Relaxed structures: amorphous SiO2/HfO2 with an oxide layer of 75% Mg and 25% Hg

Each slab has the added oxide between SiO2 below and HfO2 above. Learned potentials melted, quenched and relaxed it. DFT then relaxed only its middle, for up to 12 steps.

A slab (Hf24Hg2Mg6O104Si24), relaxed in r2SCAN:
160
Lattice="10.5 0 0 0 10.5 0 0 0 29" pbc="T T F"
O 8.5 3.417 5.211
O 6.526 1.433 5.729
Si 7.221 2.867 6.131
O 3.839 0.305 6.299
O 5.876 3.805 6.344
Si 9.366 3.855 6.601
Si 5.399 0.698 6.696
O 0.466 3.497 6.821
O 9.153 5.465 6.753
O 6.089 9.77 6.963
O 1.533 9.385 7.15
Si 2.679 0.043 7.447
O 3.312 3.668 7.444
O 8.234 2.994 7.483
O 7.688 7.738 7.541
O 1.906 1.447 7.679
Si 1.785 3.06 7.746
Si 4.943 3.433 7.654
O 5.182 1.82 7.886
Si 8.811 6.591 7.874
O 10.291 7.312 8.066
Si 6.584 8.789 8.131
Si 1.046 8.331 8.329
O 5.672 4.279 8.834
O 2.461 7.602 8.772
O 5.242 8.067 8.753
O 3.459 9.999 8.793
O 8.081 5.749 9.071
O 1.367 3.552 9.242
O 7.314 9.8 9.18
Si 3.756 8.474 9.325
O 0.505 9.265 9.543
Si 6.833 5.01 9.829
Si 7.778 9.891 10.734
Si 1.21 3.175 10.799
O 5.965 6.081 10.757
O 7.498 3.978 10.887
O 8.731 8.566 10.95
O 3.956 8.669 10.932
Si 10.371 8.664 10.95
O 8.77 0.66 10.973
O 2.872 3.149 11.141
Hg 4.119 5.058 11.12
O 4.324 0.851 11.331
O 0.463 1.855 11.261
O 0.329 7.138 11.257
O 0.689 4.538 11.428
O 6.363 9.7 11.566
Si 4.753 9.841 11.797
O 0.385 9.789 11.974
Si 10.023 0.684 12.139
Si 3.758 2.133 12.125
Si 0.111 5.827 12.21
Si 7.996 4.146 12.458
O 9.038 5.466 12.487
O 4.938 3.15 12.552
Mg 6.374 6.739 12.892
O 8.544 2.806 13.068
O 8.688 10.346 13.218
O 2.755 1.691 13.257
O 6.748 4.785 13.338
O 4.347 9.647 13.329
O 4.621 5.859 13.388
O 1.045 5.99 13.504
O 0.158 1.2 13.687
Si 5.112 4.217 13.86
O 7.095 8.195 14.073
O 9.765 8.119 14.321
Si 8.488 9.099 14.26
Si 1.654 1.26 14.361
Mg 8.615 1.421 14.387
O 3.451 4.173 14.456
Hf 2.637 6.064 14.651
Si 3.619 9.47 14.814
O 3.274 7.907 14.942
O 2.234 10.34 14.893
O 5.587 3.275 15.114
Hg 9.157 6.549 15.448
O 1.624 2.379 15.52
O 8.14 9.915 15.664
Mg 6.393 8.932 15.863
O 4.738 9.935 15.883
O 8.651 2.073 16.152
Mg 7.162 3.425 16.231
Hf 3.562 3.257 16.343
O 1.858 5.576 16.332
O 8.18 5.104 16.392
Mg 10.464 2.806 16.518
O 4.7 4.717 17.118
O 3.943 1.661 17.439
Hf 8.721 0.407 17.613
O 0.023 1.36 17.786
O 6.317 8.816 17.774
O 6.726 0.897 17.961
O 2.448 3.629 17.953
O 10.031 6.469 17.976
O 9.997 9.351 17.963
O 6.961 3.615 18.12
O 10.167 3.978 18.063
O 3.018 9.515 18.126
Hf 4.887 10.432 18.121
Hf 1.282 5.359 18.327
Mg 1.249 10.446 18.432
Hf 8.34 5.198 18.491
Si 4.855 5.316 18.605
O 6.263 6.118 18.781
O 3.614 6.362 18.791
O 8.639 1.43 19.477
Hf 6.814 2.316 19.545
Hf 3.207 2.56 19.541
Hf 10.044 7.997 19.46
Hf 10.351 2.585 19.587
O 1.324 6.884 19.627
Hf 6.756 8.025 19.573
Hf 2.954 8.136 19.589
O 4.897 1.37 19.744
O 1.592 1.474 19.735
O 4.733 4.16 19.814
O 8.39 6.78 19.781
O 4.894 9.064 19.949
O 8.286 9.27 19.987
O 8.47 3.936 20.087
O 1.343 4.099 20.068
O 1.271 9.283 20.059
O 3.12 2.857 21.674
O 6.616 2.861 21.677
O 10.122 2.865 21.673
O 3.121 8.109 21.665
O 6.621 8.113 21.67
O 10.121 8.114 21.674
O 3.122 0.136 21.868
O 6.623 0.14 21.863
O 10.122 0.141 21.86
O 3.121 5.383 21.861
O 6.622 5.387 21.864
O 10.12 5.391 21.871
Hf 1.368 4.272 22.156
Hf 4.871 4.268 22.155
Hf 8.372 4.275 22.158
Hf 1.371 9.523 22.152
Hf 4.873 9.522 22.152
Hf 8.372 9.524 22.152
Hf 3.122 6.856 23.249
Hf 3.122 1.606 23.258
Hf 6.622 1.606 23.258
Hf 10.123 1.608 23.254
Hf 6.622 6.859 23.253
Hf 10.122 6.861 23.259
O 1.368 2.9 23.63
O 4.867 2.901 23.634
O 8.373 2.9 23.628
O 1.374 8.152 23.625
O 4.871 8.151 23.623
O 8.371 8.153 23.626
O 1.37 0.458 23.681
O 4.874 0.459 23.679
O 8.373 0.458 23.68
O 1.373 5.71 23.682
O 4.871 5.71 23.675
O 8.369 5.711 23.687

A slab (Hf24Hg2Mg6O104Si24), relaxed in r2SCAN:
160
Lattice="10.5 0 0 0 10.5 0 0 0 28" pbc="T T F"
O 8.848 3.365 5.135
O 1.021 2.878 5.156
O 9.662 0.844 5.286
O 3.728 3.622 5.321
O 1.872 5.429 5.342
O 8.934 8.699 5.283
O 8.555 5.945 5.365
O 5.6 1.878 5.624
O 6.349 4.383 5.617
Si 10.038 2.383 5.675
Si 2.183 3.877 5.751
Si 7.954 4.515 5.882
O 3.03 7.819 5.97
Si 8.817 10.15 6.018
Si 5.149 3.364 6.069
Si 9.135 7.288 6.084
O 4.617 9.996 6.138
O 7.244 10.468 6.134
Si 1.817 6.752 6.298
O 0.26 7.228 6.262
Si 5.798 0.552 6.514
Si 4.233 8.568 6.804
O 5.679 7.827 7
O 10.024 2.492 7.303
O 2.139 3.711 7.372
O 8.223 7.359 7.443
O 8.171 4.303 7.497
O 9.385 9.998 7.519
O 4.959 3.397 7.697
O 2.187 6.271 7.809
O 5.723 0.973 8.096
Si 9.48 3.697 8.245
Si 6.803 7.678 8.169
O 0.044 4.913 8.348
O 3.749 8.803 8.319
O 1.15 9.013 8.316
Si 1.66 4.864 8.404
Si 10.202 9.527 8.8
Si 5.32 2.344 8.906
O 6.265 6.453 9.107
O 6.841 8.972 9.149
Si 2.439 8.694 9.34
O 9.504 8.316 9.623
O 9.409 3.05 9.734
O 10.159 0.287 9.826
O 6.587 2.91 9.779
O 4.281 1.651 9.911
O 2.263 4.581 9.892
Hg 5.319 10.161 9.98
O 2.29 7.423 10.231
O 1.318 2.167 10.303
Si 10.237 1.782 10.436
O 2.666 9.917 10.479
Si 6.2 6.427 10.722
Si 2.046 3.394 11.035
Si 9.218 7.456 10.958
O 5.704 4.934 11.084
O 10.202 6.207 11.052
O 7.705 6.854 11.213
Si 6.481 3.522 11.298
Mg 1.65 6.094 11.388
O 5.152 7.403 11.527
Mg 9.637 4.467 11.742
O 9.68 1.724 11.909
O 3.358 3.117 11.871
O 7.84 3.918 12.059
O 1.056 4.139 12.065
Si 2.805 10.038 12.099
O 5.805 2.371 12.228
O 9.463 8.537 12.166
O 3.954 0.584 12.55
Mg 9.809 10.406 12.454
O 1.408 0.058 12.785
Si 4.306 2.155 12.756
O 3.092 5.987 12.794
Si 4.08 7.277 12.773
O 3.209 8.642 12.783
O 9.635 5.014 13.678
O 5.808 4.585 13.765
Mg 0.744 4.045 14.077
Hf 7.75 4.547 14.108
Hg 8.774 8.041 14.102
O 4.796 7.049 14.218
O 4.022 2.628 14.29
Si 0.958 0.496 14.37
O 10.035 10.295 14.431
O 0.986 2.127 14.522
Hf 4.131 4.998 14.599
O 7.668 6.337 15.249
O 7.992 3.096 15.345
O 2.288 4.279 15.283
O 2.14 0.214 15.437
O 7.425 9.22 15.374
Mg 6.022 7.821 15.498
Hf 2.625 2.324 15.849
O 4.755 4.818 16.476
O 4.562 8.452 16.695
O 4.007 1.216 16.878
O 9.845 4.653 16.873
O 9.756 8.076 16.866
Mg 3.201 9.869 16.918
O 9.252 1.077 17.09
Hf 8.557 6.33 17.121
Hf 8.29 9.688 17.078
Hf 8.382 3.034 17.235
O 1.451 2.646 17.634
O 7.213 7.742 17.637
O 6.614 2.555 17.942
O 7.388 4.889 17.856
O 1.489 9.845 18.026
O 6.66 10.194 18.081
O 1.567 6.356 18.165
Hf 5.428 4.547 18.299
Hf 0.298 1.02 18.412
Hf 5.251 1.183 18.414
Hf 0.626 4.62 18.386
Hf 0.531 8.066 18.447
Hf 5.435 8.274 18.421
O 9.713 2.907 18.92
O 4.715 6.387 18.895
O 9.647 6.356 18.921
O 9.582 9.787 18.914
O 4.291 2.976 18.971
O 4.229 9.887 18.956
O 0.314 1.135 20.545
O 0.314 4.63 20.549
O 0.315 8.135 20.547
O 5.567 1.138 20.565
O 5.565 4.636 20.564
O 5.567 8.132 20.563
O 8.286 1.131 20.749
O 8.285 4.632 20.742
O 8.286 8.131 20.739
O 3.039 1.134 20.752
O 3.04 4.63 20.755
O 3.041 8.135 20.754
Hf 9.403 2.882 21.027
Hf 4.158 6.383 21.047
Hf 9.405 6.381 21.027
Hf 4.155 9.885 21.047
Hf 9.403 9.881 21.026
Hf 4.157 2.882 21.05
Hf 1.562 1.131 22.135
Hf 6.822 1.13 22.146
Hf 1.566 4.629 22.137
Hf 6.822 4.631 22.144
Hf 1.566 8.133 22.135
Hf 6.823 8.129 22.142
O 0.272 2.881 22.502
O 5.527 2.886 22.524
O 0.273 6.383 22.501
O 5.526 6.383 22.523
O 0.27 9.887 22.501
O 5.526 9.885 22.519
O 2.714 2.879 22.571
O 7.97 2.883 22.56
O 2.712 6.382 22.564
O 7.971 6.382 22.558
O 2.711 9.882 22.568
O 7.97 9.876 22.56

A slab (Hf24Hg2Mg6O104Si24), relaxed in r2SCAN:
160
Lattice="10.5 0 0 0 10.5 0 0 0 28" pbc="T T F"
O 0.058 4.29 5.067
O 0.013 8.662 5.059
O 8.322 10.027 5.138
O 9.067 2.102 5.176
O 1.52 6.485 5.31
O 8.272 7.332 5.333
O 2.605 4.09 5.432
O 2.578 8.879 5.399
O 6.614 1.457 5.457
O 8.034 4.657 5.529
Si 9.26 3.594 5.736
Si 9.034 8.709 5.709
Si 8.101 0.973 5.812
Si 1.323 4.971 5.807
Si 1.286 8.006 5.787
O 4.821 10.1 5.822
O 4.25 2.17 5.916
O 4.728 7.453 5.953
Si 3.943 8.838 6.249
Si 5.319 1.043 6.312
Si 3.852 3.66 6.345
O 4.949 4.838 6.255
Si 8.076 6.075 6.336
Si 5.199 6.271 6.959
O 6.773 6.34 7.22
O 9.126 8.83 7.333
O 8.233 0.871 7.435
O 9.481 3.463 7.353
O 1.112 4.947 7.435
O 9.29 6.03 7.418
O 1.049 8.034 7.4
O 3.565 8.89 7.828
O 5.707 0.946 7.903
O 3.523 3.583 7.905
Si 10.117 4.784 8.057
Si 10.39 8.672 8.336
O 4.507 6.543 8.407
Si 7.152 0.854 8.654
O 1.491 1.993 8.681
O 0.285 10.134 8.901
Si 2.807 2.853 9.128
Si 3.748 7.842 9.067
O 7.535 2.323 9.369
O 9.747 4.331 9.566
O 10.062 7.727 9.592
Si 0.676 0.979 9.666
O 7.309 10.193 9.758
O 3.789 1.8 9.926
O 2.523 7.431 9.966
O 4.787 8.712 10.003
Si 8.849 2.993 10.078
O 9.884 1.751 10.233
O 2.353 3.901 10.304
O 1.677 0.612 10.919
Si 9.647 7.645 11.14
O 8.552 6.452 11.24
Si 3.172 1.139 11.276
Si 7.583 10.01 11.366
O 8.292 3.675 11.453
Si 4.765 9.021 11.567
O 8.89 9.027 11.604
Mg 2.371 6.953 11.792
Si 2.161 3.722 11.906
O 4.091 10.486 11.926
O 6.347 9.067 12.006
Si 8.179 5.154 12.115
O 0.409 7.4 12.133
O 7.734 0.833 12.179
O 0.592 3.43 12.224
O 3.043 2.373 12.386
O 4.109 7.836 12.447
O 2.681 5.062 12.663
O 6.68 5.312 12.657
O 9.329 5.105 13.322
Mg 5.625 6.894 13.269
Si 10.28 3.757 13.607
Mg 7.656 1.711 13.878
Mg 6.236 4.489 14.339
Hg 10.308 7.191 14.333
Hg 8.103 8.949 14.252
O 9.314 2.715 14.352
O 7.13 7.139 14.61
O 6.064 2.648 14.674
O 0.956 4.061 14.677
O 4.797 5.801 14.747
Mg 4.272 1.689 14.782
Hf 2.866 5.035 14.844
O 7.077 0.107 14.856
O 1.748 6.73 15.076
O 3.352 3.208 15.645
O 2.77 0.589 15.861
Mg 10.414 3.24 16.208
O 6.91 4.766 16.202
Hf 6.339 6.704 16.453
O 0.084 8.372 16.563
O 5.546 8.611 16.59
O 0.271 1.24 16.706
O 5.057 1.342 16.669
O 10.342 5.313 16.824
O 2.843 5.434 16.811
Hf 6.513 10.403 16.802
Hf 6.312 3.048 16.998
Hf 1.468 10.061 16.971
O 7.65 1.67 17.105
Hf 1.298 6.726 17.192
Hf 3.197 2.016 17.397
O 2.673 8.416 17.383
O 8.341 9.858 17.422
O 7.971 6.894 17.605
O 9.537 3.178 17.992
O 5.006 6.559 18.08
Hf 9.372 1.17 18.177
O 4.697 3.241 18.242
Hf 9.046 5.083 18.404
Hf 9.247 8.381 18.378
Hf 4.415 8.515 18.44
O 2.437 0.524 18.517
Hf 3.644 4.994 18.546
O 2.203 3.42 18.714
O 0.136 9.867 18.747
O 5.702 10.118 18.702
O 7.113 3.837 18.829
O 10.407 6.817 18.875
O 2.321 6.32 19.158
O 8.109 0.923 19.828
O 0.123 1.517 19.986
O 3.159 9.011 20.026
O 10.334 4.651 20.106
O 8.132 5.78 20.192
O 8.304 8.611 20.248
O 4.715 4.994 20.308
O 5.62 8.368 20.389
Hf 1.223 3.163 20.554
Hf 6.207 3.475 20.575
Hf 1.509 10.317 20.589
O 5.512 1.553 20.73
Hf 6.649 10.214 20.657
Hf 1.115 6.424 20.811
O 0.657 8.393 20.926
O 2.536 1.713 21.081
Hf 6.787 6.897 21.337
Hf 9.207 1.399 21.5
O 7.84 2.894 21.621
O 2.151 4.619 21.56
Hf 8.995 4.707 21.717
Hf 3.995 8.534 21.792
O 6.717 4.97 22.023
O 2.698 6.947 22.018
Hf 9.38 8.677 21.958
O 10.303 3.087 22.142
Hf 4.005 5.207 22.123
O 0.028 10.449 22.11
Hf 4.122 1.304 22.163
O 10.079 6.367 22.203
O 8.029 10.355 22.165
O 2.8 10.096 22.322
O 5.313 10.114 22.283
O 4.452 3.254 22.637
O 5.084 6.92 22.556
O 7.846 7.655 22.73

A slab (Hf24Hg2Mg6O104Si24), relaxed in r2SCAN:
160
Lattice="10.5 0 0 0 10.5 0 0 0 28" pbc="T T F"
O 4.976 3.59 5.242
O 7.311 4.863 5.293
O 5.118 6.359 5.302
O 5.819 0.955 5.443
O 6.064 8.851 5.354
O 8.697 2.614 5.548
O 8.28 0.032 5.575
O 0.345 1.408 5.621
O 3.318 1.573 5.72
Si 5.746 4.946 5.758
Si 4.845 2.131 5.994
Si 5.002 7.804 6.032
O 3.46 8.271 5.957
Si 6.719 10.214 5.979
Si 9.296 1.217 6.124
Si 8.514 4.124 6.106
O 9.864 5.05 6.051
Si 1.825 1.175 6.298
O 1.703 10.051 6.304
O 1.164 7.209 6.509
Si 2.095 8.552 6.784
Si 0.31 5.913 7.083
O 5.679 4.941 7.391
O 5.481 2.404 7.504
O 1.847 2.175 7.586
O 7.958 3.794 7.602
O 5.318 7.782 7.632
O 6.62 9.999 7.616
O 9.252 0.925 7.754
O 1.253 4.799 7.815
Si 6.4 3.652 8.075
O 9.771 6.56 8.108
O 2.117 8.838 8.382
Si 1.799 3.466 8.565
Si 5.643 9.071 8.565
O 3.388 3.937 8.761
O 8.858 8.914 8.783
O 4.357 10.012 8.883
Si 9.173 0.001 9.042
Si 9.532 7.526 9.396
O 0.213 0.035 9.518
O 5.979 3.656 9.649
Si 1.26 9.324 9.654
O 6.125 8.283 9.941
Si 4.439 4.237 9.965
O 1.242 3.226 10.051
O 0.419 8.022 10.12
O 8.222 0.59 10.232
O 4.751 5.817 10.2
Si 3.886 9.811 10.434
O 8.742 6.765 10.593
O 3.737 8.191 10.648
O 2.283 10.096 10.638
Si 5.063 7.282 10.79
O 3.718 3.484 11.211
O 4.54 0.291 11.476
Si 2.089 3.32 11.488
Hg 8.221 2.052 11.749
Hg 9.216 9.839 12.131
Si 8.903 6.676 12.25
O 1.696 2.008 12.316
O 1.676 4.665 12.26
O 5.365 7.198 12.364
Mg 2.568 0.15 12.6
O 10.439 6.666 12.705
O 8.169 5.323 12.807
O 8.207 7.979 12.891
O 0.712 9.951 12.99
Mg 5.239 0.163 13.275
O 7.278 0.158 13.325
O 3.877 9.183 13.46
O 8.224 2.855 13.699
Si 4.497 7.712 13.692
Hf 1.304 5.775 13.823
O 3.621 1.481 14.001
O 3.331 6.577 14.031
Mg 1.8 2.186 14.239
Si 8.42 4.502 14.2
Mg 7.455 8.884 14.44
O 10.016 4.628 14.554
Si 0.361 9.826 14.58
O 9.289 10.302 14.736
O 5.721 7.877 14.806
O 1.883 3.961 14.903
O 5.873 1.153 14.974
O 0.672 8.309 15.047
Hf 7.962 1.324 15.07
Si 4.517 2.094 15.174
O 4.766 3.682 15.211
O 1.212 0.552 15.284
O 7.474 4.671 15.451
Mg 3.495 5.238 15.559
O 1.612 5.961 16.093
O 7.282 9.674 16.441
O 9.554 2.28 16.452
Hf 0.446 4.247 16.483
O 4.174 1.727 16.701
O 5.025 5.929 16.664
O 7.03 2.242 16.799
O 9.792 5.961 16.849
O 4.603 9.442 16.783
Hf 5.871 4.128 17.014
Hf 0.579 7.602 16.971
Hf 5.731 7.748 16.971
O 10.178 9.541 17.102
Hf 5.832 0.535 17.271
Hf 0.726 0.979 17.281
O 1.575 2.836 17.378
O 7.525 7.535 17.899
O 2.163 7.962 17.942
O 2.218 0.437 18.344
O 7.41 4.306 18.335
Hf 8.609 9.396 18.31
Hf 8.491 2.443 18.381
Mg 3.338 2.276 18.48
O 4.744 3.76 18.544
Hf 8.661 5.88 18.453
Hf 3.419 9.336 18.461
O 7.449 0.577 18.603
O 9.919 4.085 18.667
O 9.911 0.877 18.817
O 9.902 7.64 18.824
O 4.914 7.883 18.799
O 4.758 0.559 18.906
O 3.537 2.394 20.49
O 8.788 2.39 20.489
O 3.54 5.887 20.485
O 8.787 5.892 20.485
O 3.537 9.404 20.482
O 8.786 9.402 20.481
O 0.813 2.392 20.688
O 6.063 2.389 20.678
O 0.81 5.889 20.682
O 6.061 5.885 20.685
O 0.81 9.394 20.678
O 6.06 9.389 20.682
Hf 4.944 0.64 20.971
Hf 10.194 0.642 20.973
Hf 4.945 4.136 20.976
Hf 10.196 4.139 20.976
Hf 4.95 7.638 20.972
Hf 10.197 7.642 20.969
Hf 2.281 2.391 22.076
Hf 7.528 2.387 22.071
Hf 2.282 5.889 22.067
Hf 7.533 5.886 22.07
Hf 2.281 9.394 22.066
Hf 7.533 9.391 22.067
O 3.571 0.642 22.444
O 8.819 0.639 22.446
O 3.572 4.141 22.448
O 8.82 4.141 22.444
O 3.574 7.643 22.437
O 8.825 7.643 22.438
O 1.129 0.639 22.5
O 6.377 0.64 22.496
O 1.132 4.143 22.502
O 6.38 4.135 22.5
O 1.135 7.642 22.49
O 6.385 7.637 22.497

A slab (Hf24Hg2Mg6O104Si24), relaxed in r2SCAN:
160
Lattice="10.5 0 0 0 10.5 0 0 0 29" pbc="T T F"
O 4.485 0.013 5.016
O 4.401 7.62 5.079
O 4.502 2.638 5.563
Si 3.951 9.093 5.615
O 2.312 8.982 5.656
O 3.802 5.15 5.758
Si 5.057 1.201 6.013
O 6.688 1.162 6.178
O 2.048 3.235 6.391
Si 3.596 3.694 6.407
Si 4.222 6.594 6.36
O 0.42 6.954 6.793
Si 1.615 8.083 6.866
O 10.227 4.294 7.016
O 8.996 0.065 7.065
O 5.656 6.439 7.102
O 4.698 9.013 7.079
O 8.428 6.353 7.292
O 2.917 7.122 7.274
Si 7.608 0.792 7.494
O 4.47 0.941 7.53
Si 0.862 3.185 7.491
Si 9.959 5.845 7.532
O 0.477 1.61 7.674
O 0.916 9.347 7.666
Si 10.395 0.1 7.928
O 4.059 3.789 7.954
Si 6.963 6.134 7.994
Si 5.059 10.08 8.227
O 6.933 4.547 8.285
O 8.03 2.126 8.366
O 6.671 10.283 8.393
O 1.39 3.783 8.918
Si 7.359 3.337 9.236
O 10.056 5.76 9.191
O 6.61 6.985 9.379
Si 4.484 3.782 9.519
O 10.126 10.485 9.552
O 4.406 10.005 9.704
O 5.883 2.931 9.843
O 4.683 5.322 9.919
O 8.505 3.859 10.278
Si 1.67 3.188 10.386
Si 5.365 6.667 10.421
O 1.926 9.555 10.409
O 3.29 3.272 10.494
O 1.329 1.637 10.636
Si 9.766 4.9 10.561
O 4.09 7.704 10.584
Si 0.74 0.144 10.731
Si 3.462 9.187 10.743
O 0.556 4.092 11.186
O 9.323 5.918 11.776
O 5.996 6.517 11.901
O 0.145 10.462 12.23
O 1.086 7.368 12.393
O 3.5 9.542 12.379
O 3.525 1.725 12.731
Si 10.311 6.638 12.953
Mg 7.515 6.743 13.047
O 3 4.536 13.086
Hg 4.442 6.269 13.423
Si 3.705 0.307 13.467
Si 3.665 3.129 13.592
O 9.163 7.563 13.674
Mg 2.067 8.371 13.688
O 5.264 3.281 13.824
Si 10.25 10.407 13.82
O 5.311 0.036 13.899
O 0.149 5.484 14.088
O 8.642 10.255 14.076
O 6.723 8.236 14.19
O 0.106 1.268 14.639
O 7.537 5.567 14.607
O 0.49 9.174 14.598
O 2.723 0.129 14.681
Hg 6.932 1.571 14.697
O 2.655 6.76 14.767
O 2.665 2.992 14.914
O 9.118 3.309 14.915
Si 5.708 9.238 14.914
Hf 1.895 4.903 15.062
Mg 6.093 4.365 15.168
O 4.313 8.624 15.342
Hf 8.477 8.592 15.412
Hf 9.129 5.172 15.708
O 5.169 6.032 15.653
Si 9.633 2.062 15.75
Mg 2.002 1.484 16.029
O 6.649 9.844 16.094
O 9.405 7.09 16.472
Mg 0.998 9.032 16.531
O 8.251 1.569 16.557
O 0.484 4.762 16.557
Hf 3.75 7.153 16.659
O 5.589 3.456 16.823
O 2.931 5.086 16.86
O 9.607 9.577 16.925
O 0.213 2.062 16.953
Mg 6.611 6.127 17.213
O 7.89 4.553 17.27
O 1.811 7.432 17.329
O 1.703 0.028 17.535
O 3.261 2.224 17.518
O 7.304 7.93 17.555
Hf 7.076 2.746 18.063
O 4.275 8.871 18.085
O 5.595 0.934 18.237
Hf 4.106 3.954 18.194
O 4.938 6.208 18.188
Hf 1.16 5.631 18.266
Hf 3.475 0.421 18.409
Hf 10.062 0.7 18.408
Hf 6.405 9.641 18.379
Hf 9.164 8.128 18.476
O 8.2 10.23 19.057
O 8.775 2.394 19.157
O 10.108 6.529 19.206
O 5.828 3.45 19.439
O 2.857 5.701 19.436
O 10.436 9.363 19.462
O 0.628 4.171 19.626
Hf 4.31 7.405 19.801
O 3.344 3.209 19.966
O 0.494 1.3 20.07
O 5.856 8.792 20.128
O 3.146 0.555 20.273
O 8.379 7.959 20.431
Hf 9.893 2.891 20.809
O 2.833 8.171 20.782
Hf 2.137 4.556 21.102
Hf 4.875 2.745 21.265
Hf 9.579 6.437 21.318
O 5.368 6.614 21.29
Hf 9.446 9.835 21.314
O 5.613 0.8 21.434
O 1.069 6.17 21.579
Hf 1.972 1.079 21.814
O 9.162 4.504 21.86
Hf 6.835 8.122 21.895
O 9.121 1.336 21.957
O 1.22 3.007 21.986
O 3.854 4.631 22.088
O 0.687 10.134 22.118
O 6.642 3.211 22.152
O 10.1 8.045 22.366
Hf 1.692 8.203 22.369
O 7.777 9.802 22.513
O 3.688 1.822 22.638
O 7.898 6.544 22.602
Hf 7.41 1.46 23.072
Hf 4.496 6.344 23.111
O 2.808 9.936 23.07
Hf 4.728 10.387 23.051
O 5.294 8.415 23.222
Hf 7.534 4.587 23.287
O 2.742 7.076 23.613
O 5.88 5.346 24.085
O 5.968 0.768 24.242
O 8.133 2.931 24.191

A slab (Hf24Hg2Mg6O104Si24), relaxed in r2SCAN:
160
Lattice="10.5 0 0 0 10.5 0 0 0 28" pbc="T T F"
O 0.985 2.749 5.108
O 1.237 5.369 5.235
O 4.037 5.784 5.306
O 2.121 0.061 5.482
O 10.129 0.573 5.483
O 2.299 7.861 5.46
O 9.185 4.072 5.691
Si 1.067 1.28 5.817
Si 0.334 4.105 5.806
O 6.572 4.59 5.794
Si 2.515 6.272 5.783
O 8.583 8.67 5.787
O 7.373 2.01 5.87
O 6.233 7.219 5.854
Si 5.492 5.781 6.12
Si 7.741 3.559 6.322
O 6.373 9.893 6.327
Si 1.964 9.177 6.357
Si 9.562 9.841 6.396
Si 7.108 8.425 6.486
Si 7.122 0.737 6.885
O 0.416 9.106 6.907
O 8.574 0.166 7.412
O 1.441 1.63 7.386
O 0.587 4.054 7.406
O 2.531 6.176 7.401
O 5.068 5.57 7.68
O 2.905 9.26 7.683
O 7.752 3.458 7.977
O 3.155 3.699 7.951
O 7.347 8.009 8.046
O 6.284 1.317 8.142
Si 1.657 3.068 8.123
Si 3.575 5.255 8.235
Si 6.724 2.647 8.945
Si 2.597 9.205 9.28
O 5.44 3.465 9.456
O 1.443 10.351 9.452
Si 7.292 7.697 9.633
O 2.044 7.793 9.641
O 1.446 3.013 9.751
O 3.637 5.314 9.871
O 7.856 6.184 9.955
O 3.908 9.61 10.247
O 9.945 1.392 10.339
O 7.501 2.222 10.273
O 5.816 7.848 10.267
O 8.229 8.789 10.426
Si 4.514 4.09 10.607
Si 0.584 0.287 10.714
O 9.345 4.097 10.802
Si 8.931 2.504 10.983
Mg 2.562 6.698 10.992
Si 8.689 5.563 11.23
Si 1.952 2.674 11.273
O 3.54 2.99 11.26
Si 4.839 8.719 11.271
O 0.026 9.468 11.48
O 1.678 1.099 11.641
O 5.306 4.847 11.741
Si 9.221 8.536 11.704
O 1.213 5.71 11.764
O 9.43 6.928 11.808
O 3.899 7.673 12.095
O 5.784 9.501 12.398
O 8.613 1.967 12.459
O 7.781 5.077 12.472
O 1.266 3.319 12.62
Mg 7.352 0.344 12.703
Si 6.288 4.844 13.034
Si 1.322 4.938 13.129
O 8.498 9.136 13.058
O 6.101 3.411 13.773
O 5.874 6.163 13.847
Mg 3.949 6.615 13.763
Mg 6.387 8.065 13.926
O 2.6 5.321 13.992
Mg 9.524 2.042 14.134
O 10.429 5.092 14.052
O 0.027 0.342 14.23
Hg 1.956 1.045 14.365
O 7.771 0.941 14.692
O 3.981 1.528 14.98
Hg 4.272 10.019 15.038
O 4.471 8.017 15.13
O 8.324 3.803 15.209
Hf 8.978 9.792 15.184
Si 9.813 4.455 15.389
Hf 6.723 2.627 15.451
O 7.323 8.701 15.46
O 0.087 3.012 15.589
O 5.467 3.669 16.606
O 9.828 5.515 16.642
O 9.665 8.38 16.59
O 9.633 0.582 16.822
O 5.858 1.084 16.833
O 2.382 0.808 17.035
O 2.389 3.297 17.027
O 2.414 6.092 16.965
O 5.89 6.414 17.04
O 2.326 8.584 16.952
Mg 7.577 7.497 17.07
Hf 4.095 7.348 17.156
Hf 0.738 2.042 17.29
Hf 4.096 2.234 17.28
Hf 0.75 7.396 17.34
O 7.662 3.74 18.168
O 4.46 9.022 18.217
O 7.574 9.045 18.239
Hf 5.955 4.856 18.345
O 0.431 3.588 18.539
Hf 2.401 4.742 18.477
Hf 2.454 9.961 18.489
Hf 9.358 10.014 18.506
Hf 6.105 10.394 18.474
Hf 9.246 4.79 18.57
O 4.21 3.691 18.744
O 0.624 8.857 18.749
O 4.168 0.957 18.934
O 0.652 6.154 18.94
O 4.081 6.215 18.923
O 7.802 6.235 18.883
O 0.676 0.876 18.976
O 7.781 0.909 19.023
O 2.429 5.027 20.603
O 5.938 5.032 20.599
O 9.435 5.031 20.605
O 2.431 10.275 20.601
O 5.94 10.278 20.599
O 9.441 10.278 20.595
O 2.433 2.299 20.801
O 5.936 2.303 20.791
O 9.434 2.305 20.793
O 2.443 7.552 20.798
O 5.943 7.555 20.79
O 9.446 7.553 20.798
Hf 0.682 1.185 21.084
Hf 4.186 1.187 21.087
Hf 7.688 1.187 21.08
Hf 0.692 6.435 21.091
Hf 4.192 6.438 21.085
Hf 7.692 6.438 21.085
Hf 2.434 3.77 22.186
Hf 5.937 3.772 22.18
Hf 9.435 3.771 22.186
Hf 2.444 9.021 22.187
Hf 5.945 9.02 22.181
Hf 9.445 9.023 22.182
O 7.696 10.312 22.55
O 0.68 2.619 22.613
O 4.188 2.622 22.611
O 7.684 2.621 22.609
O 0.686 5.06 22.563
O 4.185 5.062 22.552
O 7.683 5.064 22.558
O 0.697 7.868 22.618
O 4.199 7.87 22.613
O 7.692 7.871 22.611
O 0.687 10.309 22.556
O 4.189 10.312 22.555
